Relaxed structures: I4/mmm In(001) on P-62m Pd2Si(0001)

10 cells of In(001) on 3 of Pd2Si(0001), with [010] along [11-20]; the film is strained by +1.6% and −2.2% in the plane and +1.1% along its normal. The learned potential PET-MAD placed the film on the substrate, for up to three pairs of terminations. DFT then relaxed up to 6 Å on each side of the interface, with the rest of the substrate held and the rest of the film rigid, and the same atoms of each slab alone.

The interface (In50Pd72Si36), relaxed in r2SCAN+rVV10:
158
Lattice="6.4656 0 0 -3.2328 16.7981 0 0 0 38.4" pbc="T T F"
Pd 0.886 1.543 7.419
Pd 4.123 4.059 7.418
Pd 1.451 5.595 7.42
Pd 4.119 7.143 7.419
Pd 0.89 9.659 7.418
Pd -1.782 11.195 7.42
Pd 0.886 12.742 7.419
Pd -2.342 15.258 7.418
Pd 1.451 16.794 7.42
Si 3.231 1.868 7.689
Si -0.002 3.733 7.714
Si -0.002 7.467 7.689
Si 3.231 9.332 7.714
Si 3.231 13.066 7.689
Si -0.002 14.932 7.714
Si 0 0 9.042
Si 3.233 5.599 9.042
Si 0 11.199 9.042
Pd 2.513 0.008 9.149
Pd 5.2 2.173 9.148
Pd -0.719 5.607 9.149
Pd 1.968 7.773 9.148
Pd 2.513 11.207 9.149
Pd -1.265 13.372 9.148
Pd 1.981 3.42 9.15
Pd -1.252 9.02 9.15
Pd 1.981 14.619 9.15
Pd 4.76 0 10.867
Pd 0.851 1.479 10.866
Si 3.231 1.868 10.939
Si 0.001 3.735 10.933
Pd 4.088 4.123 10.866
Pd 1.528 5.599 10.867
Pd 4.083 7.078 10.866
Si -0.001 7.468 10.939
Si 3.234 9.334 10.933
Pd 0.855 9.723 10.866
Pd -1.705 11.199 10.867
Pd 0.851 12.678 10.866
Si 3.231 13.067 10.939
Si 0.001 14.934 10.933
Pd -2.378 15.322 10.866
Si 0 0 12.606
Pd 2.544 0 12.606
Pd 5.194 2.203 12.606
Pd 1.961 3.396 12.606
Pd -0.689 5.599 12.606
Si 3.233 5.599 12.606
Pd 1.961 7.802 12.606
Pd -1.272 8.996 12.606
Si 0 11.199 12.606
Pd 2.544 11.199 12.606
Pd -1.272 13.402 12.606
Pd 1.961 14.595 12.606
Pd 4.753 0 14.352
Pd 0.856 1.483 14.352
Si 3.233 1.867 14.352
Si 0 3.733 14.352
Pd 4.089 4.116 14.352
Pd 1.52 5.599 14.352
Pd 4.089 7.082 14.352
Si 0 7.466 14.352
Si 3.233 9.332 14.352
Pd 0.856 9.716 14.352
Pd -1.712 11.199 14.352
Pd 0.856 12.682 14.352
Si 3.233 13.065 14.352
Si 0 14.932 14.352
Pd -2.377 15.315 14.352
Pd 5.181 2.193 16.064
Pd 1.974 3.377 16.071
Pd -0.689 5.629 16.067
Si 3.222 5.603 16.077
Pd 1.934 7.783 16.083
Pd -1.306 9.034 16.101
Pd 2.544 11.105 16.088
Si -0.001 11.21 16.14
Pd 1.879 14.658 16.105
Si -3.223 16.792 16.118
Pd -0.717 16.753 16.128
Pd -1.066 13.48 16.175
Si 3.314 13.083 17.274
Pd 4.736 0.036 17.817
Pd 0.813 1.519 17.832
Si 3.211 1.887 17.789
Si -0.015 3.726 17.804
Pd 4.127 4.13 17.773
Pd 1.495 5.53 17.806
Pd 4.055 7.109 17.808
Si -0.02 7.432 17.817
Si 3.223 9.312 17.784
Pd 0.821 9.685 17.803
Pd -1.747 11.263 17.922
Pd 1.078 12.663 17.941
Si 0.007 14.965 17.942
Pd -2.423 15.256 17.962
Si 3.232 5.588 19.535
Si 6.383 0.06 19.642
Pd 2.425 0.253 19.644
Pd 5.139 2.159 19.598
Pd 2.212 3.387 19.603
Pd -0.791 5.697 19.572
Pd 1.829 7.593 19.593
Pd -1.207 9.028 19.61
Si 0.092 11.142 19.677
Pd -0.886 13.398 19.66
Pd 2.469 10.435 19.824
Pd 1.445 15.099 19.964
In 3.038 12.979 20.234
In 1.143 5.459 21.418
In 0.897 2.066 21.461
In 4.286 7.258 21.51
In -1.801 15.275 21.46
In 4.299 3.798 21.551
In 0.909 9.077 21.627
In 4.234 0.417 21.69
In 4.327 10.468 21.762
In 0.577 13.225 21.926
In 2.596 15.098 23.689
In -0.431 4.833 23.944
In 2.833 5.093 23.937
In 2.646 11.84 23.938
In 2.714 1.721 24.009
In 2.73 8.429 24.011
In 5.978 1.517 24.062
In -0.531 8.092 24.055
In -0.542 11.463 24.093
In -0.572 15.066 24.216
In 1.092 3.246 26.368
In 4.325 3.246 26.368
In 1.092 6.605 26.368
In 4.325 6.605 26.368
In 1.092 9.965 26.368
In 4.325 9.965 26.368
In -2.14 13.325 26.368
In 1.092 13.325 26.368
In -2.14 16.684 26.368
In 1.092 16.684 26.368
In 2.709 1.557 28.721
In 5.942 1.557 28.721
In -0.524 4.917 28.721
In 2.709 4.917 28.721
In -0.524 8.277 28.721
In 2.709 8.277 28.721
In -0.524 11.636 28.721
In 2.709 11.636 28.721
In -0.524 14.996 28.721
In 2.709 14.996 28.721
In 1.093 3.241 31.092
In 4.325 3.241 31.092
In 1.093 6.601 31.092
In 4.325 6.601 31.092
In 1.093 9.96 31.092
In 4.325 9.96 31.092
In -2.14 13.32 31.092
In 1.093 13.32 31.092
In -2.14 16.68 31.092
In 1.093 16.68 31.092

The strained slab of I4/mmm In(001) alone (In50), relaxed in r2SCAN+rVV10:
50
Lattice="6.4656 0 0 -3.2328 16.7981 0 0 0 23.04" pbc="T T F"
In 1.152 3.245 6.795
In 4.385 3.245 6.795
In 1.152 6.605 6.795
In 4.385 6.605 6.795
In 1.152 9.964 6.795
In 4.385 9.964 6.795
In -2.08 13.324 6.795
In 1.152 13.324 6.795
In -2.08 16.684 6.795
In 1.152 16.684 6.795
In 2.769 1.563 9.167
In 6.001 1.563 9.167
In -0.464 4.923 9.167
In 2.769 4.923 9.167
In -0.464 8.283 9.167
In 2.769 8.283 9.167
In -0.464 11.642 9.167
In 2.769 11.642 9.167
In -0.464 15.002 9.167
In 2.769 15.002 9.167
In 1.153 3.248 11.52
In 4.386 3.248 11.52
In 1.153 6.607 11.52
In 4.386 6.607 11.52
In 1.153 9.967 11.52
In 4.386 9.967 11.52
In -2.079 13.326 11.52
In 1.153 13.326 11.52
In -2.079 16.686 11.52
In 1.153 16.686 11.52
In 2.77 1.559 13.874
In 6.002 1.559 13.874
In -0.463 4.919 13.874
In 2.77 4.919 13.874
In -0.463 8.278 13.874
In 2.77 8.278 13.874
In -0.463 11.638 13.874
In 2.77 11.638 13.874
In -0.463 14.998 13.874
In 2.77 14.998 13.874
In 1.154 3.243 16.245
In 4.386 3.243 16.245
In 1.154 6.603 16.245
In 4.386 6.603 16.245
In 1.154 9.962 16.245
In 4.386 9.962 16.245
In -2.079 13.322 16.245
In 1.154 13.322 16.245
In -2.079 16.681 16.245
In 1.154 16.681 16.245

The interface (In50Pd72Si36), relaxed in r2SCAN+rVV10:
158
Lattice="6.4656 0 0 -3.2328 16.7981 0 0 0 38.4" pbc="T T F"
Si 0 0.002 7.343
Si 3.233 5.601 7.343
Si 0 11.2 7.343
Pd 2.461 0 7.469
Pd 5.233 2.133 7.47
Pd 2.002 3.471 7.471
Pd -0.771 5.6 7.469
Pd 2.001 7.732 7.47
Pd -1.231 9.07 7.471
Pd 2.461 11.199 7.469
Pd -1.232 13.331 7.47
Pd 2.002 14.67 7.471
Si 3.232 1.868 8.927
Si 0 3.735 8.931
Si -0.001 7.467 8.927
Si 3.233 9.334 8.931
Si 3.232 13.067 8.927
Si 0 14.934 8.931
Pd 4.737 0.002 9.121
Pd 0.864 1.499 9.119
Pd 4.098 4.103 9.12
Pd 1.504 5.601 9.121
Pd 4.097 7.099 9.119
Pd 0.865 9.702 9.12
Pd -1.729 11.201 9.121
Pd 0.864 12.698 9.119
Pd -2.368 15.301 9.12
Si 0 0 10.835
Pd 2.554 0.001 10.849
Pd 5.186 2.211 10.85
Pd 1.955 3.389 10.849
Pd -0.679 5.6 10.849
Si 3.233 5.599 10.835
Pd 1.953 7.81 10.85
Pd -1.278 8.988 10.849
Si 0 11.199 10.835
Pd 2.554 11.199 10.849
Pd -1.28 13.41 10.85
Pd 1.955 14.588 10.849
Pd 4.753 0 12.558
Pd 0.856 1.483 12.558
Si 3.233 1.867 12.558
Si 0 3.733 12.558
Pd 4.089 4.116 12.558
Pd 1.52 5.599 12.558
Pd 4.089 7.082 12.558
Si 0 7.466 12.558
Si 3.233 9.332 12.558
Pd 0.856 9.716 12.558
Pd -1.712 11.199 12.558
Pd 0.856 12.682 12.558
Si 3.233 13.065 12.558
Si 0 14.932 12.558
Pd -2.377 15.315 12.558
Si 0 0 14.304
Pd 2.544 0 14.304
Pd 5.194 2.203 14.304
Pd 1.961 3.396 14.304
Pd -0.689 5.599 14.304
Si 3.233 5.599 14.304
Pd 1.961 7.802 14.304
Pd -1.272 8.996 14.304
Si 0 11.199 14.304
Pd 2.544 11.199 14.304
Pd -1.272 13.402 14.304
Pd 1.961 14.595 14.304
Si 3.231 13.06 15.948
Si 0 14.933 15.946
Pd 0.871 1.462 16.039
Si 3.239 1.868 15.965
Si 0 3.729 15.959
Pd 1.522 5.6 16.032
Si -0.001 7.47 15.961
Si 3.237 9.33 15.969
Pd 0.868 9.734 16.043
Pd 0.849 12.684 16.044
Pd -2.383 15.307 16.043
Pd 4.763 0.007 16.069
Pd 4.083 4.114 16.071
Pd 4.083 7.084 16.071
Pd -1.704 11.188 16.069
Pd 5.301 2.206 17.806
Pd 1.899 3.427 17.772
Pd -0.687 5.598 17.815
Si 3.2 5.597 17.842
Pd 1.9 7.77 17.776
Pd -1.174 8.99 17.811
Pd 2.52 11.244 17.787
Pd -1.254 13.386 17.799
Pd 1.984 14.598 17.796
Pd -0.712 16.745 17.78
Si 0.019 11.202 17.866
Si -3.21 16.785 17.861
Si 3.285 1.873 19.129
Si 3.278 9.32 19.146
Si 3.232 13.084 19.267
Si -0.004 14.904 19.259
Si -0.033 3.756 19.37
Si -0.033 7.433 19.367
Pd 4.06 4.098 19.549
Pd 0.929 1.497 19.617
Pd 1.524 5.595 19.634
Pd 4.058 7.095 19.552
Pd 0.921 9.692 19.628
Pd -1.738 11.213 19.608
Pd 1.495 16.773 19.591
Pd 0.856 12.67 19.699
Pd -2.375 15.323 19.704
In 2.05 3.467 21.411
In 2.05 7.702 21.423
In 2.562 0.091 21.47
In 2.536 11.095 21.472
In -1.218 13.441 21.512
In 2.003 14.531 21.499
In 5.929 0.835 21.82
In -0.576 10.284 21.832
In 5.116 3.953 22.025
In -1.329 7.089 22.013
In 1.023 5.528 23.439
In 3.53 1.997 23.901
In 3.553 9.099 23.897
In 0.591 12.183 24.004
In 3.789 12.405 24.039
In 0.537 15.472 24.048
In -2.645 15.677 23.962
In 0.415 2.349 24.197
In 0.424 8.703 24.174
In 3.904 5.546 24.339
In 2.181 0.506 26.416
In 5.414 0.506 26.416
In 2.181 3.866 26.416
In 5.414 3.866 26.416
In -1.052 7.226 26.416
In 2.181 7.226 26.416
In -1.052 10.585 26.416
In 2.181 10.585 26.416
In -1.052 13.945 26.416
In 2.181 13.945 26.416
In 0.565 2.178 28.77
In 3.798 2.178 28.77
In 0.565 5.537 28.77
In 3.798 5.537 28.77
In 0.565 8.897 28.77
In 3.798 8.897 28.77
In 0.565 12.257 28.77
In 3.798 12.257 28.77
In -2.668 15.616 28.77
In 0.565 15.616 28.77
In 2.182 0.502 31.14
In 5.414 0.502 31.14
In 2.182 3.861 31.14
In 5.414 3.861 31.14
In -1.051 7.221 31.14
In 2.182 7.221 31.14
In -1.051 10.581 31.14
In 2.182 10.581 31.14
In -1.051 13.94 31.14
In 2.182 13.94 31.14
